Relaxed structures: Pm-3m Ti3InN(100) on Fm-3m TaN(100)

5 cells of Ti3InN(100) on 9 of TaN(100), with [02-1] along [011]; the film is strained by −0.4% and −0.4% in the plane and +0.7% along its normal. The learned potential PET-MAD placed the film on the substrate, for up to three pairs of terminations. DFT then relaxed up to 6 Å on each side of the interface, with the rest of the substrate held and the rest of the film rigid, and the same atoms of each slab alone.

The interface (15 In, 69 N, 54 Ta and 45 Ti atoms), relaxed in r2SCAN+rVV10:
183
Lattice="9.3095 0 0 0 9.3095 0 0 0 38.4" pbc="T T F"
N 2.826 3.003 6.996
N 5.929 3.003 6.996
N 9.032 3.003 6.996
N 2.826 6.106 6.996
N 5.929 6.106 6.996
N 9.032 6.106 6.996
N 2.826 9.209 6.996
N 5.929 9.209 6.996
N 9.032 9.209 6.996
Ta 1.272 1.448 7.357
Ta 4.376 1.448 7.357
Ta 7.479 1.448 7.357
Ta 1.272 4.551 7.357
Ta 4.376 4.551 7.357
Ta 7.479 4.551 7.357
Ta 1.272 7.654 7.357
Ta 4.376 7.654 7.357
Ta 7.479 7.654 7.357
Ta 2.865 3.025 9.282
Ta 5.969 3.025 9.282
Ta 9.072 3.025 9.282
Ta 2.865 6.128 9.282
Ta 5.969 6.128 9.282
Ta 9.072 6.128 9.282
Ta 2.865 9.231 9.282
Ta 5.969 9.231 9.282
Ta 9.072 9.231 9.282
N 1.314 1.476 9.534
N 4.418 1.476 9.534
N 7.521 1.476 9.534
N 1.314 4.58 9.534
N 4.418 4.58 9.534
N 7.521 4.58 9.534
N 1.314 7.683 9.534
N 4.418 7.683 9.534
N 7.521 7.683 9.534
N 2.802 3.011 11.537
N 5.905 3.011 11.537
N 9.009 3.011 11.537
N 2.802 6.114 11.537
N 5.905 6.114 11.537
N 9.009 6.114 11.537
N 2.802 9.217 11.537
N 5.905 9.217 11.537
N 9.009 9.217 11.537
Ta 1.259 1.462 11.748
Ta 4.362 1.462 11.748
Ta 7.465 1.462 11.748
Ta 1.259 4.565 11.748
Ta 4.362 4.565 11.748
Ta 7.465 4.565 11.748
Ta 1.259 7.668 11.748
Ta 4.362 7.668 11.748
Ta 7.465 7.668 11.748
Ta 6.163 0.149 13.709
Ta 3.107 0.17 13.72
Ta 9.295 0.166 13.722
Ta 0.003 3.28 13.707
Ta 3.115 3.276 13.742
Ta 6.16 3.258 13.732
Ta 3.094 6.346 13.717
Ta 0.026 6.371 13.739
Ta 6.189 6.362 13.734
N 7.747 7.913 13.932
N 1.55 1.712 14.008
N 7.732 1.709 13.976
N 7.737 4.827 13.953
N 1.55 7.937 14.045
N 4.617 7.916 14.032
N 4.623 1.702 14.079
N 1.55 4.798 14.054
N 4.641 4.81 14.086
N 9.282 3.283 15.938
N 3.064 6.325 15.873
N 6.116 0.066 15.965
N 9.276 0.088 15.976
N 6.074 3.228 16.045
N 6.206 6.34 16.021
N 9.258 6.401 15.963
N 3.037 0.2 16.146
N 3.073 3.213 16.128
Ta 7.656 4.662 16.142
Ta 7.684 7.943 16.133
Ta 1.353 1.73 16.183
Ta 7.624 1.662 16.17
Ta 1.627 7.883 16.234
Ta 4.65 1.575 16.337
Ta 1.573 4.9 16.315
Ta 4.559 7.779 16.294
Ta 4.61 4.862 16.382
Ta 9.169 3.452 18.109
Ta 0.186 6.413 18.18
N 7.739 7.806 18.173
Ta 8.938 0.519 18.263
N 1.479 1.81 18.26
N 1.131 8.306 18.315
Ta 5.989 9.107 18.265
N 4.407 1.688 18.43
Ta 2.927 3.471 18.361
Ta 6.69 5.873 18.385
Ta 2.961 0.018 18.458
Ta 6.288 2.8 18.51
N 4.888 4.544 18.492
N 2.197 5.531 18.509
Ta 3.962 6.63 18.891
N 8.475 5.129 19.355
N 8.418 2.174 19.538
N 4.576 8.581 19.715
Ti 1.197 2.242 20.339
Ti 4.442 1.304 20.426
Ti 0.766 8.481 20.368
Ti 4.967 4.425 20.517
Ti 2.093 5.193 20.503
N 2.382 0.53 20.645
Ti 7.474 0.736 20.638
N 6.052 2.572 20.697
Ti 7.85 3.71 20.688
Ti 6.012 7.434 20.822
N 4.071 6.162 20.933
Ti 8.747 6.187 21.007
N 7.993 8.094 21.012
N 0.567 4.17 21.161
Ti 3.299 8.046 21.195
Ti 6.079 2.482 22.812
In 3.285 3.333 22.845
Ti 2.327 0.657 22.871
In 8.884 1.553 22.968
In 6.939 5.283 22.96
Ti 4.147 6.028 22.972
In 1.388 7.085 23
Ti 7.985 8.173 23.046
In 5.189 9.047 23.005
Ti 0.484 4.25 23.065
N 2.379 0.587 25.009
Ti 4.225 1.543 25.043
N 6.069 2.474 24.992
Ti 3.274 8.032 24.993
Ti 7.016 0.643 25.086
Ti 1.437 2.44 25.063
Ti 7.916 3.397 25.086
N 0.487 4.309 25.111
Ti 5.142 4.309 25.058
Ti 2.368 5.205 25.079
N 4.212 6.183 25.056
Ti 8.858 6.188 25.064
Ti 6.068 7.127 25.059
N 7.944 8.075 25.094
Ti 0.509 9.001 25.088
Ti 2.361 0.596 27.155
In 8.877 1.528 27.164
Ti 6.085 2.458 27.155
In 3.292 3.39 27.164
Ti 0.5 4.32 27.155
In 7.015 5.252 27.164
Ti 4.223 6.182 27.155
In 1.43 7.113 27.164
Ti 7.947 8.044 27.155
In 5.154 8.975 27.164
N 2.357 0.595 29.2
N 6.081 2.456 29.2
N 0.495 4.318 29.2
N 4.219 6.18 29.2
N 7.943 8.042 29.2
Ti 7.017 0.598 29.318
Ti 4.22 1.524 29.32
Ti 1.431 2.459 29.318
Ti 7.944 3.385 29.32
Ti 5.155 4.321 29.318
Ti 2.358 5.247 29.32
Ti 8.879 6.183 29.318
Ti 6.082 7.109 29.32
Ti 3.293 8.045 29.318
Ti 0.496 8.971 29.32
Ti 2.362 0.594 31.26
Ti 6.086 2.456 31.26
Ti 0.5 4.318 31.26
Ti 4.224 6.179 31.26
Ti 7.948 8.041 31.26
In 8.879 1.523 31.455
In 3.293 3.385 31.455
In 7.017 5.247 31.455
In 1.431 7.109 31.455
In 5.155 8.971 31.455

The strained slab of Pm-3m Ti3InN(100) alone (15 In, 15 N and 45 Ti atoms), relaxed in r2SCAN+rVV10:
75
Lattice="9.3095 0 0 0 9.3095 0 0 0 24" pbc="T T F"
N 2.152 0.328 6.649
N 5.876 2.19 6.649
N 0.29 4.052 6.649
N 4.014 5.914 6.649
N 7.738 7.776 6.649
Ti 6.807 0.328 6.919
Ti 4.014 1.259 6.919
Ti 1.221 2.19 6.919
Ti 7.738 3.121 6.919
Ti 4.945 4.052 6.919
Ti 2.152 4.983 6.919
Ti 8.669 5.914 6.919
Ti 5.876 6.845 6.919
Ti 3.083 7.776 6.919
Ti 0.29 8.707 6.919
Ti 2.152 0.328 8.877
In 8.669 1.259 8.89
Ti 5.876 2.19 8.877
In 3.083 3.121 8.89
Ti 0.29 4.052 8.877
In 6.807 4.983 8.89
Ti 4.014 5.914 8.877
In 1.221 6.845 8.89
Ti 7.738 7.776 8.877
In 4.945 8.707 8.89
N 2.152 0.328 10.959
Ti 6.807 0.328 10.983
Ti 4.014 1.259 10.983
Ti 1.221 2.19 10.983
N 5.876 2.19 10.959
Ti 7.738 3.121 10.983
N 0.29 4.052 10.959
Ti 4.945 4.052 10.983
Ti 2.152 4.983 10.983
N 4.014 5.914 10.959
Ti 8.669 5.914 10.983
Ti 5.876 6.845 10.983
Ti 3.083 7.776 10.983
N 7.738 7.776 10.959
Ti 0.29 8.707 10.983
Ti 2.152 0.328 13.059
In 8.668 1.259 13.068
Ti 5.876 2.19 13.059
In 3.083 3.121 13.068
Ti 0.291 4.052 13.059
In 6.806 4.983 13.068
Ti 4.014 5.913 13.059
In 1.221 6.845 13.068
Ti 7.738 7.775 13.059
In 4.944 8.707 13.068
N 2.148 0.326 15.104
N 5.872 2.188 15.104
N 0.286 4.05 15.104
N 4.01 5.912 15.104
N 7.734 7.774 15.104
Ti 6.808 0.329 15.222
Ti 4.011 1.255 15.223
Ti 1.222 2.191 15.222
Ti 7.735 3.117 15.223
Ti 4.946 4.053 15.222
Ti 2.149 4.979 15.223
Ti 8.67 5.915 15.222
Ti 5.873 6.841 15.223
Ti 3.084 7.777 15.222
Ti 0.287 8.703 15.223
Ti 2.153 0.325 17.164
Ti 5.877 2.187 17.164
Ti 0.291 4.049 17.164
Ti 4.015 5.911 17.164
Ti 7.739 7.773 17.164
In 8.67 1.255 17.359
In 3.084 3.116 17.359
In 6.808 4.978 17.359
In 1.222 6.84 17.359
In 4.946 8.702 17.359
